Relaxed structures from a DFT study of cleavage through a sheet of Ag on Co sites in the (0001) plane of Co (P63/mmc); 4.78 Ag per nm² or 1 per 4 primitive cells of the plane, neutral cell, cut between atomic planes 1.98 Å apart

They can include metastable forms, forms that only their symmetry keeps from distorting, and reference structures, such as a clean host or a free molecule. Many lattices were held, and may come from another functional. Learned potentials proposed many of the starting structures, and made any amorphous part.

A slab (8 Co atoms, net moment 13 μB), relaxed in PBEsol with the first 2 atoms held:
8
Lattice="2.4573 0 0 1.2287 2.1281 0 0 0 26.4" pbc="T T F"
Co 1.23 0.71 12.203
Co 2.459 1.42 14.188
Co 2.461 1.421 6.278
Co 1.232 0.711 8.21
Co 2.461 1.421 10.232
Co 1.228 0.709 16.159
Co 2.457 1.419 18.181
Co 1.228 0.709 20.113

A slab (32 Co atoms, net moment 52 μB), relaxed in PBEsol with the first 8 atoms held:
32
Lattice="4.9146 0 0 2.4573 4.2562 0 0 0 26.4" pbc="T T F"
Co 1.229 0.709 12.203
Co 3.686 0.709 12.203
Co 2.458 2.837 12.203
Co 4.915 2.837 12.203
Co 2.458 1.418 14.188
Co 4.915 1.418 14.188
Co 3.686 3.546 14.188
Co 6.144 3.546 14.188
Co 2.458 1.422 6.296
Co 4.915 1.422 6.296
Co 3.686 3.55 6.296
Co 6.144 3.55 6.296
Co 1.229 0.712 8.224
Co 3.686 0.712 8.224
Co 2.458 2.84 8.224
Co 4.915 2.84 8.224
Co 2.458 1.42 10.236
Co 4.915 1.42 10.236
Co 3.686 3.548 10.236
Co 6.144 3.548 10.236
Co 1.229 0.707 16.155
Co 3.686 0.707 16.155
Co 2.458 2.835 16.155
Co 4.915 2.835 16.155
Co 2.458 1.415 18.167
Co 4.915 1.415 18.167
Co 3.686 3.544 18.167
Co 6.144 3.544 18.167
Co 1.229 0.705 20.095
Co 3.686 0.705 20.095
Co 2.458 2.833 20.095
Co 4.915 2.833 20.095

A slab (1 Ag and 31 Co atoms, net moment 50.1 μB), relaxed in PBEsol with the first 8 atoms held:
32
Lattice="4.9146 0 0 2.4573 4.2562 0 0 0 26.4" pbc="T T F"
Co 1.228 0.709 12.203
Co 3.685 0.709 12.203
Co 2.457 2.837 12.203
Co 4.914 2.837 12.203
Co 2.457 1.418 14.188
Co 4.914 1.418 14.188
Co 3.685 3.546 14.188
Co 6.142 3.546 14.188
Co 2.457 1.418 6.3
Co 4.914 1.418 6.3
Co 3.685 3.546 6.3
Co 6.142 3.546 6.3
Co 1.228 0.709 8.225
Co 3.685 0.709 8.229
Co 2.456 2.837 8.225
Co 4.914 2.837 8.225
Co 2.457 1.418 10.235
Co 4.913 1.418 10.235
Co 3.685 3.546 10.237
Co 6.142 3.547 10.235
Co 3.685 0.709 16.145
Co 1.228 0.718 16.174
Co 2.448 2.832 16.174
Co 4.922 2.832 16.174
Co 3.685 3.546 18.115
Co 2.474 1.408 18.154
Co 4.896 1.408 18.154
Co 6.142 3.566 18.154
Co 1.228 0.711 20.053
Co 2.454 2.835 20.053
Co 4.916 2.835 20.053
Ag 3.685 0.709 20.689

A periodic cell of the crystal with a sheet of the guest (AgCo31, net moment 49.6 μB), relaxed in PBEsol with its height free:
{"group": "P-6m2", "cell": {"a": 4.915, "c": 16.049}, "sites": [["Ag", "1d", "1/3", "2/3", 0.5], ["Co", "1c", "1/3", "2/3", 0], ["Co", "2h", "1/3", "2/3", 0.2469], ["Co", "2i", "2/3", "1/3", 0.123], ["Co", "2i", "2/3", "1/3", 0.374], ["Co", "3j", 0.3337, 0.1669, 0], ["Co", "3k", 0.3293, 0.1647, 0.5], ["Co", "6n", 0.1643, 0.3285, 0.3694], ["Co", "6n", 0.1666, 0.3331, 0.1237], ["Co", "6n", 0.3342, 0.1671, 0.248]]}
